Relaxed structures: MgLa2N2

In MgLa2N2, a fraction x of the Mg atoms was replaced by Zn. Every composition used one cell of 10 atoms with 2 of these sites, and the atoms and the lattice relaxed.

MgLa2N2 (Fmmm), relaxed in r2SCAN (our DFT code):
{"group": "Fmmm", "cell": {"a": 5.321, "b": 5.325, "c": 13.771}, "sites": [["La", "8i", 0, 0, 0.3407], ["Mg", "4a", 0, 0, 0], ["N", "8i", 0, 0, 0.1616]]}

MgLa2N2 (Fmmm), relaxed in PBEsol (our DFT code):
{"group": "Fmmm", "cell": {"a": 5.284, "b": 5.285, "c": 13.527}, "sites": [["La", "8i", 0, 0, 0.3406], ["Mg", "4a", 0, 0, 0], ["N", "8i", 0, 0, 0.1623]]}

MgLa2N2 (Fmmm), relaxed in HSE06 (our DFT code):
{"group": "Fmmm", "cell": {"a": 5.282, "b": 5.285, "c": 13.899}, "sites": [["La", "8i", 0, 0, 0.3404], ["Mg", "4a", 0, 0, 0], ["N", "8i", 0, 0, 0.1622]]}

MgLa2N2 (Fmmm), relaxed in WC (SIESTA):
{"group": "Fmmm", "cell": {"a": 5.289, "b": 5.29, "c": 13.697}, "sites": [["La", "8i", 0, 0, 0.3408], ["Mg", "4a", 0, 0, 0], ["N", "8i", 0, 0, 0.1623]]}

MgZnLa4N4 (Cmmm), unstable to distortion according to a learned potential, relaxed in PBEsol (our DFT code):
{"group": "Cmmm", "cell": {"a": 5.287, "b": 12.946, "c": 5.291}, "sites": [["La", "4i", 0, 0.3435, 0], ["La", "4j", 0, 0.1539, 0.5], ["Mg", "2c", 0, 0.5, 0.5], ["N", "4i", 0, 0.156, 0], ["N", "4j", 0, 0.3372, 0.5], ["Zn", "2a", 0, 0, 0]]}

MgZnLa4N4 (Cmmm), unstable to distortion according to a learned potential, relaxed in HSE06 (our DFT code):
{"group": "Cmmm", "cell": {"a": 5.301, "b": 13.258, "c": 5.304}, "sites": [["La", "4i", 0, 0.3435, 0], ["La", "4j", 0, 0.1556, 0.5], ["Mg", "2c", 0, 0.5, 0.5], ["N", "4i", 0, 0.1574, 0], ["N", "4j", 0, 0.3388, 0.5], ["Zn", "2a", 0, 0, 0]]}

MgZnLa4N4 (Cmmm), unstable to distortion according to a learned potential, relaxed in WC (SIESTA):
{"group": "Cmmm", "cell": {"a": 5.287, "b": 13.113, "c": 5.29}, "sites": [["La", "4i", 0, 0.3441, 0], ["La", "4j", 0, 0.1539, 0.5], ["Mg", "2c", 0, 0.5, 0.5], ["N", "4i", 0, 0.1564, 0], ["N", "4j", 0, 0.3374, 0.5], ["Zn", "2a", 0, 0, 0]]}

ZnLa2N2 (started in I4/mmm), relaxed in WC (SIESTA):
{"group": "Fmmm", "cell": {"a": 5.283, "b": 5.286, "c": 12.665}, "sites": [["La", "8i", 0, 0, 0.3491], ["N", "8i", 0, 0, 0.1575], ["Zn", "4a", 0, 0, 0]]}
